Relaxed structures from a DFT study of Co on W's site beside a vacancy of Se in free-standing monolayer 2H-WSe2

They can include metastable forms and reference structures, such as a clean host or a free molecule. Learned potentials proposed many of the starting structures, and made any amorphous part.

A slab (CoSe71W35, charge +1), relaxed in HSE06:
107
Lattice="19.7233 0 0 -9.8616 17.0809 0 0 0 19" pbc="T T F"
Se 3.258 1.909 7.834
Se 16.463 1.908 7.834
Se -1.659 4.802 7.781
Se 1.657 4.799 7.784
Se -6.55 13.245 7.842
Se 6.553 13.248 7.844
Se 9.862 13.24 7.842
Se -8.197 16.073 7.8
Se -4.908 16.115 7.831
Se 4.905 16.114 7.826
Se 8.199 16.079 7.804
Se 6.566 1.908 7.865
Se 9.861 1.906 7.882
Se 13.155 1.909 7.865
Se 4.93 4.747 7.876
Se 8.215 4.744 7.893
Se 11.506 4.744 7.893
Se 14.791 4.749 7.874
Se -3.296 7.6 7.876
Se 0 7.624 7.858
Se 3.296 7.599 7.876
Se 6.575 7.584 7.888
Se 9.861 7.579 7.895
Se 13.147 7.585 7.887
Se -4.928 10.426 7.881
Se -1.645 10.448 7.87
Se 1.645 10.448 7.87
Se 4.929 10.427 7.881
Se 8.214 10.414 7.882
Se 11.509 10.414 7.881
Se -3.279 13.279 7.868
Se 0 13.289 7.871
Se 3.28 13.279 7.868
Se -1.64 16.138 7.87
Se 1.639 16.138 7.87
Se -0.003 1.741 8.021
Co 9.873 16.709 9.328
W -1.571 2.981 9.416
W 1.57 2.974 9.419
W 6.559 0.005 9.52
W 9.861 0.007 9.537
W 13.165 0.005 9.519
W 4.903 2.845 9.517
W 8.206 2.841 9.545
W 11.516 2.84 9.545
W 14.818 2.848 9.515
W -3.263 5.686 9.529
W -0.001 5.687 9.489
W 3.262 5.687 9.53
W 1.648 8.55 9.529
W 4.933 8.534 9.548
W 14.79 8.534 9.548
W -1.648 8.55 9.529
W -3.286 11.387 9.537
W 0 11.392 9.535
W 3.287 11.387 9.538
W 6.574 11.381 9.538
W 9.862 11.371 9.533
W 13.15 11.378 9.538
W -8.196 14.2 9.485
W -4.936 14.231 9.515
W -1.644 14.239 9.532
W 1.645 14.239 9.532
W 4.937 14.234 9.515
W 8.201 14.202 9.486
W -6.568 17.063 9.463
W 6.558 17.063 9.462
W 6.564 5.691 9.551
W 9.861 5.685 9.558
W 13.159 5.691 9.55
W 8.215 8.529 9.555
W 11.508 8.529 9.555
Se -8.296 16.205 11.036
Se 8.297 16.214 11.032
Se 3.137 1.911 11.111
Se 16.585 1.912 11.107
Se 6.536 1.893 11.193
Se 9.861 1.896 11.205
Se 13.187 1.894 11.191
Se -1.587 4.734 11.191
Se 1.584 4.733 11.189
Se 4.902 4.728 11.193
Se 8.207 4.734 11.213
Se 11.515 4.734 11.213
Se 14.82 4.729 11.193
Se -3.275 7.582 11.197
Se 0 7.582 11.171
Se 3.275 7.582 11.198
Se 6.567 7.584 11.219
Se 9.861 7.583 11.219
Se 13.155 7.584 11.218
Se -4.928 10.438 11.204
Se -1.642 10.441 11.199
Se 1.642 10.441 11.199
Se 4.929 10.439 11.205
Se 8.218 10.437 11.206
Se 11.506 10.436 11.207
Se -6.578 13.293 11.187
Se -3.293 13.293 11.19
Se 0 13.293 11.196
Se 3.295 13.294 11.19
Se 6.581 13.297 11.186
Se 9.862 13.297 11.162
Se -4.956 16.138 11.167
Se -1.656 16.14 11.19
Se 1.656 16.14 11.189
Se 4.954 16.138 11.169

A slab (CoSe71W35, net moment 1 μB), relaxed in HSE06:
107
Lattice="19.7233 0 0 -9.8616 17.0809 0 0 0 19" pbc="T T F"
Se 3.278 1.919 7.822
Se 16.445 1.918 7.823
Se -1.657 4.775 7.799
Se 1.657 4.775 7.799
Se -6.543 13.245 7.833
Se 6.543 13.245 7.834
Se 9.861 13.259 7.841
Se -8.17 16.076 7.787
Se -4.897 16.116 7.821
Se 4.897 16.115 7.821
Se 8.17 16.076 7.787
Se 6.571 1.913 7.864
Se 9.862 1.909 7.879
Se 13.152 1.912 7.864
Se 8.217 4.749 7.89
Se 11.506 4.749 7.89
Se 4.933 4.756 7.873
Se 14.79 4.756 7.873
Se -3.292 7.595 7.873
Se 0 7.614 7.855
Se 3.292 7.595 7.873
Se 6.575 7.59 7.886
Se 9.862 7.586 7.893
Se 13.148 7.589 7.886
Se -4.926 10.425 7.876
Se -1.643 10.443 7.867
Se 1.643 10.443 7.867
Se 4.925 10.425 7.876
Se 8.214 10.423 7.877
Se 11.509 10.423 7.877
Se -3.275 13.277 7.862
Se 0 13.287 7.866
Se 3.275 13.277 7.862
Se -1.636 16.138 7.864
Se 1.636 16.138 7.864
Se 0 1.672 8.083
Co 9.862 16.603 9.318
W -1.585 2.931 9.426
W 1.585 2.93 9.426
W 3.325 0.013 9.451
W 6.567 0.003 9.513
W 9.861 0.006 9.532
W 13.156 0.002 9.513
W 16.397 0.012 9.451
W 8.21 2.846 9.542
W 11.514 2.846 9.542
W 4.909 2.854 9.513
W 14.814 2.854 9.513
W -3.267 5.689 9.529
W 0 5.687 9.491
W 3.267 5.689 9.529
W 6.567 5.696 9.547
W 13.156 5.696 9.547
W -4.928 8.535 9.544
W -1.645 8.545 9.526
W 1.644 8.545 9.526
W 4.928 8.535 9.544
W 8.215 8.537 9.55
W 11.508 8.537 9.55
W -6.569 11.382 9.532
W -3.284 11.386 9.532
W 0 11.39 9.53
W 3.283 11.386 9.532
W 6.569 11.382 9.532
W 9.861 11.382 9.526
W -8.176 14.214 9.474
W -4.932 14.23 9.507
W -1.642 14.239 9.526
W 1.641 14.239 9.526
W 4.931 14.23 9.507
W 8.176 14.214 9.474
W 9.862 5.691 9.554
Se -8.279 16.215 11.016
Se 8.279 16.215 11.016
Se 3.167 1.909 11.119
Se 16.556 1.909 11.119
Se 9.862 13.32 11.143
Se 6.542 1.895 11.185
Se 9.862 1.898 11.2
Se 13.182 1.895 11.185
Se -1.589 4.717 11.18
Se 1.589 4.717 11.179
Se 4.907 4.735 11.191
Se 8.21 4.739 11.209
Se 11.514 4.739 11.209
Se 14.816 4.735 11.191
Se -3.273 7.581 11.195
Se 0 7.577 11.171
Se 3.273 7.581 11.195
Se 6.568 7.591 11.212
Se 9.862 7.591 11.213
Se 13.155 7.59 11.212
Se -4.926 10.44 11.198
Se -1.641 10.439 11.193
Se 1.64 10.439 11.193
Se 4.925 10.44 11.198
Se 8.219 10.448 11.199
Se 11.504 10.448 11.198
Se -6.574 13.297 11.18
Se -3.292 13.294 11.182
Se 0 13.291 11.19
Se 3.291 13.294 11.182
Se 6.574 13.297 11.18
Se -4.95 16.139 11.159
Se -1.653 16.139 11.185
Se 1.653 16.139 11.185
Se 4.95 16.139 11.159

A slab (CoSe71W35, net moment 1 μB), relaxed in HSE06:
107
Lattice="19.7233 0 0 -9.8616 17.0809 0 0 0 19" pbc="T T F"
Se 6.563 1.898 7.847
Se 9.858 1.898 7.838
Se 13.148 1.901 7.847
Se 16.435 1.895 7.831
Se 8.215 4.744 7.835
Se 11.5 4.746 7.833
Se -1.649 4.77 7.8
Se 1.637 4.782 7.786
Se 4.926 4.755 7.84
Se 14.788 4.762 7.843
Se -3.29 7.614 7.828
Se 3.289 7.616 7.829
Se 6.574 7.597 7.836
Se 9.859 7.593 7.84
Se 13.145 7.598 7.837
Se -4.923 10.435 7.846
Se -1.638 10.444 7.842
Se 1.641 10.445 7.841
Se 4.927 10.442 7.845
Se 0.003 13.288 7.846
Se 6.568 13.275 7.85
Se -1.643 16.132 7.848
Se 1.646 16.134 7.844
Se 3.257 1.873 7.854
Se -0.004 7.587 7.858
Se 8.218 10.44 7.854
Se 11.506 10.438 7.855
Se -6.555 13.259 7.853
Se -3.282 13.282 7.857
Se 3.29 13.289 7.856
Se 9.863 13.28 7.894
Se -4.917 16.109 7.853
Se 4.934 16.125 7.855
Se -8.221 16.125 7.972
Se 8.267 16.166 7.99
W 9.863 0.004 9.504
W 16.362 0.049 9.544
W 8.214 2.848 9.499
W 4.918 2.856 9.504
W 11.498 2.853 9.499
W 14.794 2.861 9.503
W 1.725 2.996 9.5
W 17.962 2.961 9.499
W -3.281 5.731 9.491
W -0.003 5.659 9.501
W 3.277 5.726 9.489
W 6.574 5.699 9.495
W 9.858 5.693 9.497
W 13.138 5.702 9.496
W -4.928 8.538 9.503
W -1.654 8.549 9.503
W 1.65 8.549 9.502
W 4.929 8.542 9.501
W 8.214 8.535 9.505
W 11.505 8.536 9.505
W -6.557 11.367 9.519
W -3.278 11.379 9.511
W 0.002 11.389 9.508
W 3.282 11.384 9.509
W 6.562 11.379 9.516
W 9.862 11.367 9.526
W -4.924 14.217 9.528
W -1.635 14.234 9.511
W 1.64 14.239 9.51
W 4.937 14.226 9.524
W -6.493 17.072 9.549
W -3.285 17.076 9.513
W 3.284 17.077 9.511
W -8.15 14.165 9.556
W 8.161 14.185 9.553
Co 9.895 16.298 9.641
Se -0.001 1.437 9.942
Se -0.003 7.583 11.148
Se 3.276 1.905 11.181
Se 6.569 1.911 11.162
Se 9.858 1.904 11.162
Se 13.142 1.912 11.16
Se 16.419 1.924 11.196
Se 8.214 4.746 11.158
Se 11.5 4.748 11.16
Se -1.664 4.757 11.193
Se 1.656 4.769 11.204
Se 4.925 4.763 11.151
Se 14.788 4.769 11.15
Se -3.29 7.604 11.171
Se 3.289 7.605 11.166
Se 6.571 7.588 11.163
Se 9.858 7.584 11.163
Se 13.147 7.589 11.164
Se -4.915 10.42 11.175
Se -1.635 10.437 11.173
Se 1.64 10.438 11.171
Se 4.92 10.428 11.172
Se 8.209 10.42 11.176
Se 11.512 10.418 11.178
Se -6.527 13.228 11.214
Se 6.54 13.246 11.211
Se 9.86 13.247 11.198
Se -3.267 13.273 11.177
Se 0.004 13.285 11.173
Se 3.277 13.281 11.172
Se -8.137 16.061 11.213
Se -4.883 16.109 11.206
Se -1.633 16.136 11.17
Se 1.638 16.137 11.171
Se 4.902 16.125 11.197
Se 8.175 16.1 11.191

A slab (CoSe71W35, net moment 3 μB), relaxed in HSE06:
107
Lattice="19.7233 0 0 -9.8616 17.0809 0 0 0 19" pbc="T T F"
Se 3.33 1.873 7.802
Se 6.593 1.899 7.835
Se 9.861 1.896 7.831
Se 13.129 1.899 7.832
Se 16.393 1.873 7.799
Se 8.222 4.748 7.834
Se 11.5 4.748 7.833
Se -1.658 4.768 7.786
Se 1.659 4.767 7.788
Se 4.938 4.759 7.849
Se 14.785 4.759 7.846
Se -3.295 7.609 7.826
Se 3.295 7.608 7.827
Se 6.579 7.597 7.834
Se 9.861 7.595 7.835
Se 13.144 7.597 7.833
Se -4.926 10.436 7.834
Se -1.639 10.433 7.833
Se 1.639 10.433 7.832
Se 4.926 10.435 7.833
Se 8.216 10.438 7.835
Se 11.507 10.439 7.836
Se -6.555 13.266 7.822
Se -3.278 13.275 7.837
Se -0.001 13.279 7.833
Se 3.277 13.274 7.835
Se 6.555 13.265 7.82
Se 9.862 13.282 7.844
Se -4.896 16.108 7.823
Se -1.637 16.128 7.834
Se 1.636 16.127 7.833
Se 4.896 16.108 7.819
Se 0 7.571 7.862
Se -8.203 16.14 7.892
Se 8.204 16.14 7.89
W 3.385 0.008 9.501
W 9.861 0 9.496
W 16.337 0.008 9.497
Se 0 1.572 9.501
W 4.956 2.841 9.5
W 8.229 2.847 9.497
W 11.494 2.847 9.496
W 14.767 2.841 9.497
W 1.887 2.998 9.502
W 17.836 2.999 9.499
W 0 5.638 9.5
W -3.284 5.73 9.498
W 3.284 5.73 9.5
W 6.585 5.703 9.498
W 9.862 5.697 9.496
W 13.138 5.703 9.496
W -4.933 8.544 9.497
W -1.657 8.543 9.499
W 1.657 8.543 9.499
W 4.933 8.544 9.498
W 8.218 8.543 9.497
W 11.505 8.543 9.496
W -6.564 11.381 9.497
W -3.28 11.378 9.498
W 0 11.382 9.497
W 3.28 11.378 9.497
W 6.564 11.381 9.496
W 9.862 11.381 9.497
W -8.167 14.2 9.498
W -4.924 14.22 9.498
W -1.637 14.229 9.497
W 1.637 14.229 9.496
W 4.923 14.219 9.496
W 8.167 14.2 9.497
Co 9.862 16.396 9.499
W -3.276 17.076 9.498
W 3.275 17.076 9.495
Se 14.784 4.759 11.148
Se 0 7.573 11.137
Se -8.204 16.138 11.108
Se 8.202 16.138 11.105
Se 3.332 1.872 11.2
Se 6.595 1.899 11.162
Se 9.862 1.896 11.162
Se 13.129 1.899 11.16
Se 16.391 1.871 11.197
Se 8.224 4.748 11.16
Se 11.5 4.748 11.159
Se -1.66 4.768 11.213
Se 1.659 4.769 11.214
Se 4.94 4.759 11.15
Se -3.296 7.61 11.17
Se 3.296 7.61 11.171
Se 6.58 7.597 11.161
Se 9.862 7.595 11.158
Se 13.144 7.597 11.16
Se -4.926 10.435 11.161
Se -1.639 10.434 11.163
Se 1.639 10.435 11.163
Se 4.926 10.436 11.161
Se 8.216 10.438 11.158
Se 11.507 10.438 11.158
Se -6.555 13.265 11.174
Se -3.277 13.275 11.158
Se 0 13.279 11.16
Se 3.277 13.275 11.157
Se 6.554 13.265 11.173
Se 9.861 13.281 11.151
Se -4.894 16.107 11.176
Se -1.635 16.127 11.16
Se 1.636 16.128 11.159
Se 4.894 16.107 11.172

A slab (CoSe71W35, net moment 3 μB), relaxed in HSE06:
107
Lattice="19.7233 0 0 -9.8616 17.0809 0 0 0 19" pbc="T T F"
Se 3.29 1.897 7.825
Se 16.393 1.914 7.821
Se -1.648 4.81 7.786
Se 1.656 4.762 7.837
Se -6.532 13.239 7.833
Se 9.86 13.266 7.846
Se -8.139 16.063 7.78
Se -4.88 16.106 7.83
Se 4.897 16.117 7.841
Se 8.196 16.113 7.83
Se 6.573 1.906 7.87
Se 9.853 1.902 7.883
Se 13.126 1.904 7.872
Se 8.21 4.749 7.892
Se 11.493 4.748 7.886
Se 4.925 4.751 7.889
Se 14.78 4.762 7.876
Se -3.293 7.61 7.867
Se 0.009 7.595 7.89
Se 3.292 7.592 7.892
Se 6.57 7.591 7.894
Se 9.854 7.59 7.891
Se 13.141 7.594 7.88
Se -4.921 10.428 7.873
Se -1.632 10.437 7.876
Se 1.649 10.436 7.885
Se 4.929 10.431 7.892
Se 8.211 10.43 7.883
Se 11.507 10.427 7.873
Se -3.262 13.269 7.865
Se 0.009 13.28 7.879
Se 3.282 13.276 7.881
Se 6.554 13.263 7.851
Se -1.629 16.129 7.871
Se 1.637 16.131 7.876
Se -0.033 1.713 8.215
Co 9.936 16.605 9.325
W 9.861 0.001 9.541
W 13.146 0.001 9.531
W 16.377 0.021 9.487
W 4.915 2.836 9.527
W 8.208 2.845 9.545
W 11.496 2.848 9.545
W 14.78 2.849 9.524
W 1.676 2.909 9.468
W 17.955 2.989 9.474
W -3.276 5.711 9.52
W -0.01 5.666 9.525
W 13.14 5.7 9.542
W -4.932 8.541 9.539
W -1.648 8.543 9.537
W 11.503 8.542 9.545
W -6.565 11.378 9.53
W -3.278 11.381 9.536
W 0.005 11.385 9.545
W 3.287 11.385 9.55
W 6.574 11.393 9.544
W 9.865 11.386 9.527
W -8.165 14.206 9.474
W -4.917 14.218 9.51
W -1.636 14.232 9.535
W 1.644 14.236 9.541
W 4.936 14.234 9.526
W 8.193 14.229 9.49
W -6.526 17.065 9.465
W -3.282 17.078 9.521
W 3.27 5.692 9.551
W 6.567 5.694 9.555
W 9.855 5.693 9.553
W 1.651 8.543 9.55
W 4.93 8.537 9.558
W 8.213 8.541 9.553
Se -8.25 16.183 11.038
Se 8.317 16.252 11.02
Se 9.871 13.318 11.15
Se 3.217 1.873 11.156
Se 6.554 1.888 11.194
Se 9.854 1.896 11.206
Se 13.151 1.899 11.197
Se 16.469 1.894 11.171
Se -1.645 4.75 11.219
Se 1.61 4.713 11.205
Se 4.915 4.728 11.2
Se 8.211 4.74 11.213
Se 11.504 4.745 11.209
Se 14.798 4.75 11.184
Se -3.289 7.592 11.198
Se -0.003 7.576 11.187
Se 3.282 7.585 11.217
Se 6.573 7.59 11.22
Se 9.861 7.594 11.212
Se 13.148 7.594 11.206
Se -4.926 10.438 11.198
Se -1.641 10.435 11.204
Se 1.644 10.439 11.214
Se 4.935 10.445 11.212
Se 11.506 10.448 11.197
Se 8.225 10.452 11.203
Se -6.564 13.286 11.181
Se -3.284 13.283 11.19
Se 0.002 13.286 11.203
Se 3.295 13.293 11.199
Se 6.589 13.311 11.193
Se -4.93 16.12 11.166
Se -1.647 16.131 11.195
Se 1.647 16.136 11.2
Se 4.938 16.133 11.187

A slab (CoSe71W35, net moment 1 μB), relaxed in HSE06:
107
Lattice="19.7233 0 0 -9.8616 17.0809 0 0 0 19" pbc="T T F"
Se 3.321 1.873 7.807
Se 6.589 1.9 7.835
Se 9.86 1.897 7.832
Se 13.131 1.901 7.834
Se 16.404 1.884 7.803
Se 8.221 4.748 7.834
Se 11.499 4.748 7.834
Se -1.658 4.766 7.789
Se 1.658 4.779 7.781
Se 4.935 4.761 7.848
Se 14.786 4.76 7.848
Se -3.295 7.61 7.827
Se 3.294 7.615 7.826
Se 6.578 7.597 7.834
Se 9.861 7.594 7.835
Se 13.144 7.597 7.833
Se -4.926 10.435 7.834
Se -1.639 10.435 7.833
Se 1.638 10.436 7.833
Se 4.925 10.438 7.834
Se 8.215 10.437 7.835
Se 11.507 10.437 7.836
Se -6.555 13.264 7.82
Se -3.278 13.275 7.837
Se 0 13.28 7.834
Se 3.277 13.277 7.836
Se 6.553 13.266 7.819
Se 9.861 13.277 7.842
Se -4.896 16.107 7.821
Se -1.637 16.128 7.834
Se 1.636 16.129 7.834
Se 4.899 16.113 7.821
Se -0.001 7.573 7.863
Se -8.203 16.136 7.886
Se 8.208 16.139 7.891
W 3.381 0.002 9.498
W 9.861 0.001 9.497
W 16.346 0.012 9.498
Se 0 1.555 9.496
W 4.949 2.844 9.499
W 8.227 2.849 9.497
W 11.495 2.849 9.496
W 14.771 2.841 9.498
W 1.875 3.021 9.5
W 17.857 2.992 9.499
W 0 5.636 9.5
W -3.284 5.73 9.499
W 3.284 5.737 9.5
W 6.584 5.703 9.498
W 9.86 5.696 9.497
W 13.136 5.703 9.497
W -4.933 8.543 9.498
W -1.659 8.545 9.499
W 1.657 8.546 9.499
W 4.932 8.547 9.498
W 8.217 8.543 9.497
W 11.504 8.542 9.497
W -6.564 11.38 9.497
W -3.28 11.378 9.498
W -0.001 11.384 9.498
W 3.28 11.381 9.497
W 6.564 11.383 9.497
W 9.861 11.379 9.496
W -8.169 14.195 9.497
W -4.925 14.22 9.497
W -1.637 14.231 9.497
W 1.637 14.232 9.497
W 4.924 14.223 9.496
W 8.167 14.196 9.496
Co 9.864 16.386 9.497
W -3.277 17.075 9.498
W 3.276 17.078 9.496
Se 4.936 4.761 11.15
Se 14.784 4.76 11.148
Se -0.001 7.574 11.136
Se -8.203 16.135 11.108
Se 8.209 16.137 11.103
Se 3.322 1.872 11.191
Se 6.59 1.9 11.16
Se 9.861 1.897 11.161
Se 13.13 1.9 11.16
Se 16.401 1.881 11.193
Se 8.222 4.748 11.16
Se 11.499 4.748 11.16
Se -1.658 4.766 11.209
Se 1.658 4.78 11.219
Se -3.296 7.61 11.17
Se 3.296 7.616 11.171
Se 6.578 7.597 11.161
Se 9.861 7.594 11.158
Se 13.143 7.596 11.161
Se -4.926 10.435 11.161
Se -1.639 10.436 11.164
Se 1.639 10.437 11.164
Se 4.926 10.439 11.161
Se 8.215 10.438 11.158
Se 11.506 10.437 11.158
Se -6.555 13.264 11.174
Se -3.278 13.276 11.158
Se 0 13.281 11.161
Se 3.278 13.278 11.157
Se 6.553 13.266 11.174
Se 9.861 13.277 11.151
Se -4.896 16.107 11.174
Se -1.636 16.129 11.16
Se 1.636 16.129 11.159
Se 4.898 16.112 11.172

A slab (CoSe71W35, charge -1), relaxed in r2SCAN+rVV10:
107
Lattice="19.7951 0 0 -9.8975 17.143 0 0 0 19" pbc="T T F"
Se 3.341 1.928 7.793
Se 6.613 1.915 7.847
Se 9.897 1.909 7.846
Se 13.181 1.915 7.846
Se 16.453 1.928 7.793
Se -1.666 4.736 7.834
Se 1.665 4.736 7.834
Se 8.251 4.77 7.847
Se 11.544 4.77 7.847
Se -3.297 7.619 7.841
Se 3.296 7.619 7.841
Se 6.598 7.624 7.845
Se 9.897 7.624 7.846
Se 13.197 7.625 7.845
Se -4.934 10.463 7.838
Se -1.642 10.462 7.839
Se 1.641 10.462 7.839
Se 4.934 10.462 7.838
Se 8.241 10.475 7.831
Se 11.554 10.475 7.831
Se -6.554 13.297 7.791
Se -3.281 13.321 7.835
Se 0 13.323 7.838
Se 3.28 13.321 7.835
Se 6.553 13.297 7.791
Se 9.897 13.33 7.817
Se -8.174 16.172 7.81
Se -4.907 16.179 7.81
Se -1.639 16.189 7.836
Se 1.638 16.189 7.836
Se 4.907 16.179 7.809
Se 8.174 16.172 7.809
Se 4.953 4.785 7.864
Se 14.842 4.785 7.863
Se 0 7.585 7.868
Se 0 1.437 9.069
Co 9.897 16.345 9.36
W 3.407 0.071 9.47
W 16.387 0.071 9.47
W 1.816 2.909 9.52
W 4.958 2.863 9.51
W 8.256 2.866 9.511
W 11.539 2.866 9.511
W 14.836 2.863 9.51
W 17.979 2.909 9.52
W -3.289 5.74 9.524
W 0 5.654 9.517
W 3.288 5.74 9.525
W 6.61 5.728 9.515
W 9.897 5.721 9.512
W 13.184 5.728 9.515
W -4.942 8.568 9.51
W -1.657 8.566 9.512
W 1.657 8.566 9.512
W 4.941 8.568 9.511
W 8.245 8.581 9.505
W 11.549 8.581 9.505
W -6.583 11.426 9.494
W -3.287 11.418 9.503
W 0 11.419 9.506
W 3.287 11.418 9.502
W 6.582 11.426 9.493
W 9.897 11.43 9.483
W -8.162 14.26 9.454
W -4.944 14.271 9.486
W -1.641 14.284 9.502
W 1.64 14.284 9.501
W 4.943 14.271 9.485
W 8.162 14.26 9.454
W -3.286 17.133 9.5
W 0 17.141 9.507
W 3.285 17.133 9.5
Se -8.275 16.244 11.012
Se 8.274 16.243 11.012
Se 9.897 13.363 11.107
Se 3.339 1.896 11.207
Se 6.612 1.904 11.168
Se 9.897 1.904 11.174
Se 13.183 1.904 11.167
Se 16.456 1.896 11.207
Se -1.653 4.747 11.208
Se 1.652 4.747 11.209
Se 4.958 4.778 11.17
Se 8.253 4.769 11.18
Se 11.542 4.769 11.179
Se 14.837 4.778 11.17
Se -3.3 7.63 11.189
Se 0 7.591 11.159
Se 3.299 7.631 11.189
Se 6.602 7.633 11.176
Se 9.897 7.633 11.17
Se 13.192 7.633 11.176
Se -4.943 10.478 11.167
Se -1.645 10.471 11.175
Se 1.645 10.471 11.175
Se 4.943 10.478 11.167
Se 8.25 10.494 11.157
Se 11.545 10.494 11.157
Se -6.584 13.329 11.166
Se -3.295 13.33 11.158
Se 0 13.328 11.169
Se 3.295 13.33 11.158
Se 6.583 13.329 11.166
Se -4.937 16.177 11.161
Se -1.646 16.186 11.171
Se 1.645 16.186 11.171
Se 4.936 16.177 11.161

A slab (CoSe71W35, charge -1, net moment 2 μB), relaxed in r2SCAN+rVV10:
107
Lattice="19.7951 0 0 -9.8975 17.143 0 0 0 19" pbc="T T F"
Se 3.367 1.9 7.779
Se 6.627 1.907 7.837
Se 9.903 1.903 7.835
Se 13.185 1.905 7.836
Se 16.467 1.876 7.799
Se -1.656 4.779 7.785
Se 1.661 4.755 7.8
Se 8.256 4.768 7.834
Se 11.547 4.766 7.836
Se 14.846 4.774 7.85
Se -3.304 7.637 7.826
Se 3.301 7.631 7.823
Se 6.602 7.627 7.836
Se 9.899 7.627 7.839
Se 13.195 7.627 7.836
Se -4.947 10.481 7.837
Se -1.647 10.472 7.832
Se 1.641 10.471 7.832
Se 4.938 10.469 7.835
Se 8.246 10.482 7.837
Se 11.548 10.485 7.838
Se -6.586 13.331 7.818
Se -3.293 13.33 7.839
Se -0.004 13.327 7.835
Se 3.283 13.32 7.837
Se 6.567 13.307 7.817
Se -4.925 16.179 7.826
Se -1.642 16.187 7.833
Se 1.641 16.185 7.835
Se 4.909 16.163 7.824
Se 4.957 4.781 7.852
Se 0.003 7.596 7.861
Se 9.896 13.344 7.85
Se -8.261 16.242 7.912
Se 8.211 16.187 7.88
W 16.397 0.007 9.501
W 3.401 0.071 9.5
Se 0.006 1.534 9.502
W 14.835 2.845 9.501
W 1.904 2.949 9.5
W 4.976 2.851 9.5
W 8.267 2.864 9.501
W 11.544 2.859 9.501
W 17.919 2.999 9.5
W -0.001 5.655 9.5
W 6.616 5.727 9.501
W 9.901 5.719 9.501
W 13.19 5.725 9.501
W -3.288 5.752 9.5
W 3.285 5.753 9.5
W -4.948 8.579 9.501
W -1.662 8.575 9.5
W 1.665 8.574 9.5
W 4.943 8.57 9.501
W 8.248 8.58 9.501
W 11.55 8.58 9.501
W -6.592 11.438 9.501
W -3.292 11.424 9.501
W -0.003 11.423 9.5
W 3.286 11.418 9.501
W 6.583 11.421 9.501
W 9.895 11.431 9.501
W -8.191 14.278 9.501
W -4.95 14.277 9.501
W -1.643 14.286 9.501
W 1.639 14.28 9.501
W 4.934 14.264 9.501
W 8.173 14.252 9.501
Co 9.847 16.423 9.501
W -3.283 17.134 9.501
W 0 17.14 9.501
W 3.285 17.135 9.501
Se 4.956 4.781 11.149
Se 0.003 7.595 11.14
Se -8.261 16.242 11.09
Se 8.211 16.186 11.122
Se 3.367 1.901 11.221
Se 6.627 1.907 11.164
Se 9.903 1.903 11.167
Se 13.185 1.905 11.166
Se 16.467 1.876 11.202
Se -1.655 4.779 11.215
Se 1.661 4.755 11.2
Se 8.256 4.768 11.167
Se 11.547 4.766 11.166
Se 14.847 4.774 11.152
Se -3.304 7.637 11.175
Se 3.301 7.631 11.177
Se 6.602 7.627 11.166
Se 9.899 7.627 11.163
Se 13.195 7.627 11.166
Se -4.947 10.481 11.165
Se -1.647 10.472 11.169
Se 1.641 10.47 11.169
Se 4.938 10.469 11.166
Se 8.245 10.482 11.165
Se 11.548 10.485 11.163
Se -6.585 13.331 11.183
Se -3.294 13.33 11.162
Se -0.004 13.327 11.167
Se 3.283 13.32 11.165
Se 6.567 13.307 11.184
Se 9.896 13.344 11.151
Se -4.925 16.179 11.175
Se -1.643 16.187 11.169
Se 1.641 16.185 11.167
Se 4.909 16.163 11.178

A slab (CoSe71W35, charge -1), relaxed in r2SCAN+rVV10:
107
Lattice="19.7951 0 0 -9.8975 17.143 0 0 0 19" pbc="T T F"
Se 3.317 1.935 7.809
Se 16.477 1.936 7.807
Se -1.658 4.753 7.835
Se 1.658 4.753 7.836
Se -6.564 13.297 7.826
Se 6.564 13.297 7.826
Se 9.897 13.326 7.84
Se -8.177 16.149 7.784
Se 8.177 16.15 7.783
Se -4.907 16.175 7.813
Se 4.906 16.175 7.811
Se 6.601 1.922 7.865
Se 9.897 1.917 7.877
Se 13.192 1.922 7.864
Se 4.953 4.781 7.879
Se 8.248 4.772 7.888
Se 11.545 4.772 7.887
Se 14.841 4.782 7.877
Se -3.298 7.615 7.877
Se 0 7.612 7.874
Se 3.297 7.615 7.878
Se 6.598 7.624 7.887
Se 9.897 7.623 7.892
Se 13.196 7.624 7.886
Se -4.939 10.462 7.876
Se -1.646 10.469 7.871
Se 1.645 10.469 7.871
Se 4.938 10.462 7.876
Se 8.244 10.471 7.873
Se 11.55 10.472 7.873
Se -3.284 13.322 7.861
Se -0.001 13.328 7.865
Se 3.283 13.322 7.861
Se -1.64 16.194 7.86
Se 1.639 16.194 7.86
Se 0 1.567 8.266
Co 9.898 16.489 9.316
W 16.417 0.055 9.45
W 9.897 0.004 9.532
W 3.378 0.054 9.451
W -1.659 2.882 9.464
W 1.657 2.882 9.465
W 4.935 2.868 9.521
W 8.245 2.862 9.543
W 11.549 2.862 9.542
W 14.859 2.869 9.519
W -3.282 5.712 9.542
W -0.001 5.684 9.521
W 3.28 5.711 9.543
W -4.942 8.567 9.548
W -1.65 8.567 9.538
W 1.649 8.567 9.538
W 4.941 8.567 9.548
W -6.589 11.429 9.531
W -3.292 11.424 9.535
W 0 11.426 9.535
W 3.291 11.424 9.534
W 6.588 11.429 9.531
W 9.897 11.436 9.522
W -8.185 14.288 9.47
W -4.947 14.281 9.506
W -1.645 14.289 9.527
W 1.644 14.289 9.526
W 4.946 14.281 9.505
W 8.185 14.289 9.47
W -3.3 17.14 9.514
W 3.299 17.14 9.513
W 6.597 5.723 9.551
W 9.897 5.718 9.555
W 13.197 5.723 9.55
W 8.244 8.579 9.55
W 11.55 8.579 9.55
Se -8.299 16.291 11.003
Se 8.299 16.292 11.002
Se 9.897 13.39 11.135
Se 3.232 1.91 11.161
Se 6.578 1.902 11.189
Se 9.897 1.904 11.203
Se 13.216 1.902 11.187
Se 16.561 1.91 11.16
Se -1.615 4.713 11.194
Se 1.613 4.714 11.195
Se 4.936 4.759 11.201
Se 8.243 4.761 11.215
Se 11.551 4.761 11.214
Se 14.858 4.759 11.2
Se -3.288 7.608 11.209
Se -0.001 7.593 11.188
Se 3.287 7.609 11.21
Se 6.594 7.626 11.217
Se 9.897 7.628 11.215
Se 13.2 7.626 11.216
Se -4.944 10.481 11.203
Se -1.646 10.473 11.202
Se 1.646 10.473 11.202
Se 4.943 10.481 11.203
Se 8.25 10.5 11.199
Se 11.544 10.5 11.199
Se -3.302 13.341 11.185
Se 0 13.337 11.195
Se 3.302 13.342 11.184
Se -6.598 13.352 11.183
Se 6.597 13.352 11.182
Se -4.961 16.196 11.166
Se -1.656 16.196 11.19
Se 1.656 16.196 11.189
Se 4.961 16.196 11.165
